Relaxed structures: F-43m InSb(110) on Pm-3m CsPbBr3(110)

3 cells of InSb(110) on 2 of CsPbBr3(110), with [1-1-2] along [1-10]; the film is strained by +4.0% and +4.0% in the plane and −2.5% along its normal. The learned potential PET-MAD placed the film on the substrate, for up to three pairs of terminations. DFT then relaxed up to 6 Å on each side of the interface, with the rest of the substrate held and the rest of the film rigid, and the same atoms of each slab alone.

The interface (30 Br, 10 Cs, 30 In, 10 Pb and 30 Sb atoms), relaxed in r2SCAN+rVV10:
110
Lattice="0 8.3162 0 -11.7609 0 0 0 0 56" pbc="T T F"
Br -8.824 7.054 7.189
Br -2.944 7.054 7.189
Pb -8.827 4.54 8.402
Pb -2.947 4.54 8.402
Br -5.885 4.296 8.799
Br -0.004 4.296 8.799
Cs -5.883 8.3 8.973
Cs -0.003 8.3 8.973
Br -8.829 1.883 10.395
Br -2.949 1.883 10.395
Br -8.817 5.786 10.944
Br -2.936 5.786 10.944
Pb -8.821 0 12.672
Br -5.88 0 12.672
Pb -2.94 0 12.672
Br 0 0 12.672
Cs -5.88 4.158 12.672
Cs 0 4.158 12.672
Br -8.821 2.079 14.751
Br -2.94 2.079 14.751
Br -8.821 6.237 14.751
Br -2.94 6.237 14.751
Cs -5.88 0 16.83
Cs 0 0 16.83
Pb -8.821 4.158 16.83
Br -5.88 4.158 16.83
Pb -2.94 4.158 16.83
Br 0 4.158 16.83
Br -8.821 2.079 18.909
Br -2.94 2.079 18.909
Br -8.821 6.237 18.909
Br -2.94 6.237 18.909
Pb -8.821 0 20.988
Br -5.88 0 20.988
Pb -2.94 0 20.988
Br 0 0 20.988
Cs -5.88 4.158 20.988
Cs 0 4.158 20.988
Br -2.689 5.945 22.76
Br -9.04 2.161 23.098
Br -2.863 2.076 23.187
Br -9.102 6.111 23.16
Cs -0.093 0.091 24.511
Cs -6.223 0.344 24.599
Br -5.824 4.107 24.649
Pb -8.712 4.108 25.434
Pb -3.055 4.54 25.496
Br -3.279 7.554 26.032
Br -11.685 3.363 26.338
Br -7.953 6.516 26.896
Sb -7.93 2.171 28.121
Sb -11.703 7.573 28.231
Sb -4.029 4.801 28.47
In -10.761 1.941 28.686
In -6.883 4.765 28.817
In -2.727 7.339 28.778
In -6.956 0.84 30.54
Sb -4.047 0.759 30.613
In -10.856 6.345 30.613
In -2.99 3.43 30.698
Sb -0.107 3.61 30.682
Sb -7.977 6.438 30.776
In -10.849 2.127 32.898
Sb -7.944 2.174 32.898
In -6.929 4.899 32.898
Sb -4.023 4.946 32.898
In -3.009 7.671 32.898
Sb -0.103 7.718 32.898
In -6.929 0.741 35.147
Sb -4.023 0.788 35.148
In -3.009 3.513 35.147
Sb -0.103 3.56 35.148
In -10.849 6.285 35.147
Sb -7.944 6.332 35.148
In -10.849 2.127 37.396
Sb -7.944 2.174 37.397
In -6.929 4.899 37.396
Sb -4.023 4.946 37.397
In -3.009 7.671 37.396
Sb -0.103 7.718 37.397
In -6.929 0.741 39.645
Sb -4.023 0.788 39.646
In -3.009 3.513 39.645
Sb -0.103 3.56 39.646
In -10.849 6.285 39.645
Sb -7.944 6.332 39.646
In -10.849 2.127 41.895
Sb -7.944 2.174 41.895
In -6.929 4.899 41.895
Sb -4.023 4.946 41.895
In -3.009 7.671 41.895
Sb -0.103 7.718 41.895
In -6.929 0.741 44.144
Sb -4.023 0.788 44.145
In -3.009 3.513 44.144
Sb -0.103 3.56 44.145
In -10.849 6.285 44.144
Sb -7.944 6.332 44.145
In -10.864 2.154 46.435
Sb -7.969 2.219 46.378
In -6.943 4.926 46.435
Sb -4.049 4.991 46.378
In -3.023 7.698 46.435
Sb -0.129 7.763 46.378
In -6.661 0.354 48.036
In -2.741 3.126 48.036
In -10.582 5.898 48.036
Sb -3.936 0.66 48.827
Sb -0.015 3.432 48.827
Sb -7.856 6.204 48.827

The strained slab of F-43m InSb(110) alone (30 In and 30 Sb atoms), relaxed in r2SCAN+rVV10:
60
Lattice="0 8.3162 0 -11.7609 0 0 0 0 34.56" pbc="T T F"
Sb -7.862 2.049 6.964
Sb -3.942 4.821 6.964
Sb -0.022 7.593 6.965
In -10.587 1.744 7.766
In -6.667 4.516 7.765
In -2.747 7.287 7.766
In -6.961 0.784 9.354
Sb -4.061 0.84 9.423
In -3.041 3.556 9.354
Sb -0.141 3.612 9.423
In -10.881 6.328 9.355
Sb -7.981 6.385 9.422
In -10.856 2.133 11.653
Sb -7.951 2.181 11.654
In -6.936 4.905 11.653
Sb -4.03 4.953 11.654
In -3.016 7.677 11.653
Sb -0.11 7.725 11.654
In -6.936 0.747 13.902
Sb -4.03 0.795 13.903
In -3.016 3.519 13.902
Sb -0.11 3.567 13.903
In -10.856 6.291 13.902
Sb -7.951 6.339 13.903
In -10.856 2.133 16.152
Sb -7.951 2.181 16.152
In -6.936 4.905 16.152
Sb -4.03 4.953 16.152
In -3.016 7.677 16.152
Sb -0.11 7.725 16.152
In -6.936 0.747 18.401
Sb -4.03 0.795 18.401
In -3.016 3.519 18.401
Sb -0.11 3.567 18.401
In -10.856 6.291 18.401
Sb -7.951 6.339 18.401
In -10.856 2.133 20.65
In -6.936 4.905 20.65
In -3.016 7.677 20.65
Sb -7.951 2.181 20.651
Sb -4.03 4.953 20.651
Sb -0.11 7.725 20.651
In -6.936 0.747 22.899
Sb -4.03 0.795 22.9
In -3.016 3.519 22.899
Sb -0.11 3.567 22.9
In -10.856 6.291 22.899
Sb -7.951 6.339 22.9
Sb -7.976 2.225 25.133
Sb -4.056 4.997 25.133
Sb -0.136 7.77 25.133
In -10.871 2.16 25.19
In -6.95 4.933 25.19
In -3.03 7.705 25.19
In -6.668 0.361 26.792
In -2.748 3.133 26.792
In -10.589 5.905 26.792
Sb -3.943 0.666 27.582
Sb -0.022 3.439 27.582
Sb -7.863 6.211 27.582
